Relaxed structures: P63/mmc Ru(0001) on P213 PtAl(111)

7 cells of Ru(0001) on 1 of PtAl(111), with [41-50] along [10-1]; the film is strained by −3.6% and −3.6% in the plane and +1.8% along its normal. The learned potential PET-MAD placed the film on the substrate, for up to three pairs of terminations. DFT then relaxed up to 6 Å on each side of the interface, with the rest of the substrate held and the rest of the film rigid, and the same atoms of each slab alone.

The interface (20 Al, 20 Pt and 42 Ru atoms), relaxed in r2SCAN+rVV10:
82
Lattice="6.886 0 0 -3.443 5.9635 0 0 0 40.32" pbc="T T F"
Al 3.444 1.996 7.244
Pt -0.002 3.977 7.554
Al -0.653 1.713 8.24
Al 2.29 4.547 8.237
Al -1.636 5.677 8.24
Pt 4.199 0.422 9.011
Pt 1.706 2.122 9.013
Pt 4.423 3.431 9.015
Al -0.003 3.976 9.985
Pt 0.001 0.002 10.114
Al 2.381 0.618 11.021
Al 5.161 1.754 11.021
Al 2.785 3.595 11.023
Pt 0.657 2.365 11.866
Pt -1.725 4.214 11.866
Pt 1.066 5.351 11.865
Al 0 0 12.745
Pt 3.443 1.988 12.934
Al -1.073 2.608 13.803
Al 1.722 3.73 13.803
Al -0.648 5.589 13.803
Pt 5.165 0.239 14.677
Pt 1.067 1.371 14.677
Pt 4.097 4.353 14.677
Al 3.443 1.987 15.553
Pt 0 3.975 15.698
Al -0.642 1.615 16.634
Al 2.367 4.596 16.636
Al -1.719 5.713 16.635
Pt 4.123 0.406 17.48
Pt 1.738 2.19 17.483
Pt 4.477 3.363 17.478
Al 0.003 3.974 18.235
Pt 0.002 0.001 18.582
Al 2.351 0.632 19.558
Al 5.168 1.717 19.561
Al 2.82 3.613 19.555
Pt 0.682 2.384 20.115
Pt -1.715 4.183 20.112
Pt 1.044 5.358 20.112
Ru 3.434 1.986 21.636
Ru -0.997 2.823 22.326
Ru 1.486 3.689 22.328
Ru -0.499 5.407 22.323
Ru 5.418 0.307 22.41
Ru 0.998 1.11 22.406
Ru 3.905 4.542 22.403
Ru 0.5 2.552 24.438
Ru -1.482 4.25 24.436
Ru 0.976 5.117 24.441
Ru 2.481 0.851 24.479
Ru 4.899 1.719 24.482
Ru 2.943 3.38 24.473
Ru 3.441 5.96 24.472
Ru 5.407 0.28 26.627
Ru 0.98 1.135 26.629
Ru 3.441 1.985 26.611
Ru -0.982 2.833 26.63
Ru 1.475 3.693 26.629
Ru 3.935 4.538 26.626
Ru -0.499 5.39 26.632
Ru 2.458 0.85 28.809
Ru 4.918 1.702 28.809
Ru 0.491 2.554 28.809
Ru 2.95 3.406 28.809
Ru -1.477 4.257 28.809
Ru 0.983 5.109 28.809
Ru 3.442 5.961 28.809
Ru 5.408 0.283 30.984
Ru 0.982 1.135 30.984
Ru 3.441 1.987 30.984
Ru -0.986 2.839 30.984
Ru 1.474 3.691 30.984
Ru 3.933 4.543 30.984
Ru -0.494 5.394 30.984
Ru 6.885 0 33.088
Ru 2.459 0.852 33.088
Ru 4.918 1.704 33.088
Ru 0.491 2.556 33.088
Ru 2.95 3.408 33.088
Ru -1.476 4.26 33.088
Ru 0.983 5.112 33.088

The slab of P213 PtAl(111) alone (20 Al and 20 Pt atoms), relaxed in r2SCAN+rVV10:
40
Lattice="6.886 0 0 -3.443 5.9635 0 0 0 25.92" pbc="T T F"
Al 3.444 1.996 6.528
Pt -0.002 3.977 6.837
Al -0.653 1.713 7.524
Al 2.29 4.547 7.521
Al -1.636 5.677 7.523
Pt 4.199 0.422 8.294
Pt 1.706 2.122 8.297
Pt 4.423 3.431 8.299
Al -0.003 3.976 9.268
Pt 0.001 0.002 9.398
Al 2.381 0.618 10.305
Al 5.161 1.754 10.305
Al 2.785 3.595 10.307
Pt 0.657 2.365 11.15
Pt -1.725 4.214 11.15
Pt 1.066 5.351 11.149
Al 0 0 12.028
Pt 3.443 1.988 12.218
Al -1.073 2.608 13.087
Al 1.722 3.73 13.087
Al -0.648 5.589 13.087
Pt 5.165 0.239 13.961
Pt 1.067 1.371 13.961
Pt 4.097 4.353 13.961
Al 3.442 1.987 14.823
Pt 0.001 3.978 15.001
Al -0.629 1.597 15.935
Al 2.376 4.623 15.936
Al -1.743 5.713 15.937
Pt 4.1 0.427 16.733
Pt 1.761 2.205 16.731
Pt 4.47 3.338 16.727
Al 0.002 3.977 17.53
Pt 0 0 17.953
Al 5.179 1.671 18.846
Al 2.3 0.644 18.85
Al 2.853 3.653 18.854
Pt 0.709 2.508 19.373
Pt -1.624 4.101 19.368
Pt 0.921 5.32 19.372

The strained slab of P63/mmc Ru(0001) alone (42 Ru atoms), relaxed in r2SCAN+rVV10:
42
Lattice="6.886 0 0 -3.443 5.9635 0 0 0 24" pbc="T T F"
Ru 5.413 0.277 6.631
Ru 0.987 1.128 6.631
Ru 3.446 1.98 6.632
Ru -0.981 2.832 6.632
Ru 1.479 3.684 6.632
Ru 3.938 4.536 6.632
Ru -0.489 5.388 6.632
Ru 2.46 0.844 8.728
Ru 4.919 1.696 8.728
Ru 0.492 2.548 8.728
Ru 2.951 3.4 8.727
Ru -1.475 4.252 8.728
Ru 0.984 5.103 8.728
Ru 3.443 5.955 8.728
Ru 5.412 0.275 10.887
Ru 0.986 1.127 10.887
Ru 3.445 1.979 10.887
Ru -0.982 2.831 10.887
Ru 1.478 3.682 10.887
Ru 3.937 4.534 10.887
Ru -0.49 5.386 10.887
Ru 2.46 0.843 13.078
Ru 4.919 1.695 13.078
Ru 0.493 2.547 13.078
Ru 2.952 3.399 13.078
Ru -1.475 4.251 13.078
Ru 0.984 5.103 13.078
Ru 3.444 5.955 13.078
Ru 5.41 0.277 15.253
Ru 0.983 1.128 15.253
Ru 3.443 1.98 15.253
Ru -0.984 2.832 15.253
Ru 1.475 3.684 15.253
Ru 3.934 4.536 15.253
Ru -0.492 5.388 15.253
Ru 2.46 0.846 17.357
Ru 4.92 1.697 17.357
Ru 0.493 2.549 17.357
Ru 2.952 3.401 17.357
Ru -1.475 4.253 17.357
Ru 0.985 5.105 17.357
Ru 3.444 5.957 17.357

The interface (20 Al, 20 Pt and 42 Ru atoms), relaxed in r2SCAN+rVV10:
82
Lattice="6.886 0 0 -3.443 5.9635 0 0 0 40.32" pbc="T T F"
Pt 3.442 1.987 7.298
Al -1.143 2.531 7.908
Al 1.825 3.71 7.908
Al -0.679 5.694 7.913
Pt 5.195 0.131 8.694
Pt 0.956 1.401 8.694
Pt 4.177 4.436 8.693
Al 3.441 1.987 9.678
Pt 0.001 3.977 9.774
Al -0.647 1.598 10.673
Al 2.383 4.608 10.672
Al -1.738 5.726 10.672
Pt 4.091 0.379 11.548
Pt 1.723 2.233 11.547
Pt 4.512 3.355 11.547
Al 0 3.976 12.415
Pt 0 0 12.604
Al 2.37 0.62 13.474
Al 5.165 1.742 13.474
Al 2.795 3.602 13.474
Pt 0.654 2.365 14.348
Pt -1.722 4.214 14.348
Pt 1.067 5.347 14.348
Al 0 0 15.226
Pt 3.443 1.99 15.413
Al -1.087 2.576 16.258
Al 1.757 3.735 16.257
Al -0.668 5.62 16.257
Pt 5.176 0.239 17.188
Pt 1.061 1.364 17.188
Pt 4.096 4.364 17.186
Al 3.444 1.99 18.031
Pt 0 3.978 18.06
Al -0.654 1.637 19.175
Al 2.354 4.585 19.172
Al -1.698 5.717 19.171
Pt 4.205 0.41 19.976
Pt 1.697 2.122 19.973
Pt 4.429 3.446 19.972
Al 0.001 3.979 20.475
Ru 2.474 0.837 22.272
Ru 4.927 1.722 22.272
Ru 2.935 3.401 22.269
Ru -3.44 5.961 22.318
Ru 0.506 2.516 22.406
Ru -1.516 4.27 22.407
Ru 1.014 5.143 22.407
Ru -0.51 1.407 24.436
Ru 2.482 4.812 24.439
Ru -1.964 5.7 24.441
Ru 3.938 0.575 24.465
Ru 1.977 2.263 24.463
Ru 4.42 3.118 24.464
Ru 0.002 3.974 24.464
Ru 2.462 0.845 26.618
Ru 4.926 1.701 26.616
Ru 0.497 2.549 26.614
Ru 2.951 3.406 26.616
Ru -1.476 4.255 26.617
Ru 0.988 5.111 26.614
Ru -3.44 5.96 26.615
Ru 3.939 0.566 28.805
Ru -0.488 1.418 28.805
Ru 1.971 2.27 28.805
Ru 4.431 3.122 28.805
Ru 0.004 3.974 28.805
Ru 2.463 4.825 28.805
Ru -1.963 5.677 28.805
Ru 2.462 0.851 30.98
Ru 4.922 1.703 30.98
Ru 0.495 2.555 30.98
Ru 2.954 3.407 30.98
Ru -1.472 4.259 30.98
Ru 0.987 5.111 30.98
Ru -3.44 5.962 30.98
Ru 3.939 0.568 33.084
Ru -0.487 1.42 33.084
Ru 1.972 2.272 33.084
Ru 4.431 3.124 33.084
Ru 0.004 3.976 33.084
Ru 2.464 4.828 33.084
Ru -1.963 5.679 33.084

The slab of P213 PtAl(111) alone (20 Al and 20 Pt atoms), relaxed in r2SCAN+rVV10:
40
Lattice="6.886 0 0 -3.443 5.9635 0 0 0 26.88" pbc="T T F"
Pt 3.442 1.987 6.762
Al -1.143 2.531 7.372
Al 1.825 3.71 7.372
Al -0.679 5.694 7.377
Pt 5.195 0.131 8.158
Pt 0.956 1.401 8.158
Pt 4.177 4.436 8.157
Al 3.441 1.987 9.142
Pt 0.001 3.977 9.238
Al -0.647 1.598 10.137
Al 2.383 4.608 10.136
Al -1.738 5.726 10.136
Pt 4.091 0.379 11.012
Pt 1.723 2.233 11.011
Pt 4.512 3.355 11.011
Al 0 3.976 11.879
Pt 0 0 12.069
Al 2.37 0.62 12.937
Al 5.165 1.742 12.937
Al 2.795 3.602 12.937
Pt 0.654 2.365 13.812
Pt -1.722 4.214 13.812
Pt 1.067 5.347 13.812
Al 0 0 14.69
Pt 3.445 1.99 14.879
Al -1.079 2.587 15.737
Al 1.744 3.734 15.731
Al -0.658 5.606 15.732
Pt 5.196 0.243 16.641
Pt 1.065 1.343 16.637
Pt 4.082 4.369 16.635
Al 3.447 1.985 17.475
Pt 0.006 3.979 17.557
Al -0.629 1.607 18.683
Al 2.37 4.612 18.682
Al -1.734 5.705 18.684
Pt 4.08 0.384 19.356
Pt 1.746 2.23 19.358
Pt 4.511 3.338 19.351
Al 0.003 3.968 20.092

The interface (20 Al, 20 Pt and 42 Ru atoms), relaxed in r2SCAN+rVV10:
82
Lattice="6.886 0 0 -3.443 5.9635 0 0 0 40.32" pbc="T T F"
Al -1.168 2.539 7.439
Al 1.83 3.686 7.443
Al -0.658 5.708 7.442
Pt 5.147 0.196 8.09
Pt 1.037 1.409 8.089
Pt 4.143 4.358 8.088
Al 3.443 1.989 8.931
Pt 0.001 3.975 9.301
Al -0.647 1.591 10.111
Al 2.386 4.609 10.111
Al -1.742 5.728 10.111
Pt 4.092 0.403 10.967
Pt 1.744 2.219 10.966
Pt 4.489 3.343 10.967
Al -0.003 3.974 11.845
Pt 0.001 0.001 12.044
Al 2.37 0.62 12.906
Al 5.165 1.742 12.906
Al 2.795 3.602 12.906
Pt 0.654 2.365 13.78
Pt -1.722 4.214 13.78
Pt 1.067 5.347 13.78
Al 0 0 14.659
Pt 3.443 1.988 14.848
Al -1.078 2.591 15.699
Al 1.737 3.735 15.698
Al -0.662 5.603 15.698
Pt 5.153 0.251 16.604
Pt 1.082 1.374 16.606
Pt 4.09 4.339 16.605
Al 3.441 1.989 17.514
Pt 0 3.978 17.593
Al -0.706 1.691 18.499
Al 2.333 4.513 18.501
Al -1.627 5.733 18.501
Pt 4.129 0.445 19.535
Pt 1.76 2.174 19.533
Pt 4.44 3.359 19.531
Pt 0.001 0.005 20.106
Al 0 3.981 20.124
Ru 3.445 1.997 21.778
Ru 1.517 0.311 22.199
Ru 5.867 1.17 22.198
Ru 1.02 2.845 22.174
Ru -1.492 3.671 22.173
Ru 2.952 4.508 22.203
Ru 0.476 5.433 22.175
Ru 0.003 0.006 24.235
Ru 4.418 0.872 24.299
Ru 1.989 1.715 24.3
Ru -0.488 2.563 24.266
Ru 3.932 3.398 24.303
Ru 1.477 4.266 24.266
Ru -0.981 5.118 24.268
Ru 1.476 0.29 26.448
Ru 5.908 1.139 26.445
Ru 3.447 1.992 26.428
Ru 0.984 2.847 26.444
Ru -1.469 3.699 26.446
Ru 2.955 4.553 26.448
Ru 0.497 5.398 26.446
Ru 0.002 0.004 28.63
Ru 4.429 0.856 28.63
Ru 1.97 1.708 28.63
Ru -0.489 2.56 28.63
Ru 3.937 3.412 28.63
Ru 1.478 4.264 28.63
Ru -0.981 5.116 28.63
Ru 1.478 0.287 30.804
Ru 5.905 1.139 30.804
Ru 3.446 1.991 30.804
Ru 0.987 2.843 30.804
Ru -1.473 3.695 30.804
Ru 2.954 4.547 30.804
Ru 0.495 5.399 30.804
Ru 0.004 0.004 32.908
Ru 4.431 0.856 32.908
Ru 1.972 1.708 32.908
Ru -0.487 2.559 32.908
Ru 3.939 3.411 32.908
Ru 1.48 4.263 32.908
Ru -0.979 5.115 32.908

The slab of P213 PtAl(111) alone (20 Al and 20 Pt atoms), relaxed in r2SCAN+rVV10:
40
Lattice="6.886 0 0 -3.443 5.9635 0 0 0 25.92" pbc="T T F"
Al -1.168 2.539 6.553
Al 1.83 3.686 6.558
Al -0.658 5.708 6.557
Pt 5.147 0.196 7.205
Pt 1.037 1.409 7.204
Pt 4.143 4.358 7.203
Al 3.443 1.989 8.045
Pt 0.001 3.975 8.416
Al -0.647 1.591 9.225
Al 2.386 4.609 9.226
Al -1.742 5.728 9.226
Pt 4.092 0.403 10.082
Pt 1.744 2.219 10.08
Pt 4.489 3.343 10.082
Al -0.003 3.974 10.96
Pt 0.001 0.001 11.159
Al 2.37 0.62 12.021
Al 5.165 1.742 12.021
Al 2.795 3.602 12.021
Pt 0.654 2.365 12.895
Pt -1.722 4.214 12.895
Pt 1.067 5.347 12.895
Al 0 0 13.773
Pt 3.443 1.988 13.963
Al -1.08 2.589 14.821
Al 1.739 3.732 14.814
Al -0.655 5.6 14.817
Pt 5.182 0.241 15.725
Pt 1.069 1.351 15.721
Pt 4.087 4.36 15.721
Al 3.446 1.985 16.599
Pt 0.006 3.974 16.681
Al -0.666 1.624 17.695
Al 2.37 4.567 17.693
Al -1.703 5.723 17.698
Pt 4.054 0.349 18.489
Pt 1.729 2.265 18.498
Pt 4.552 3.33 18.496
Al 0.001 3.969 19.248
Pt 3.438 5.96 19.369
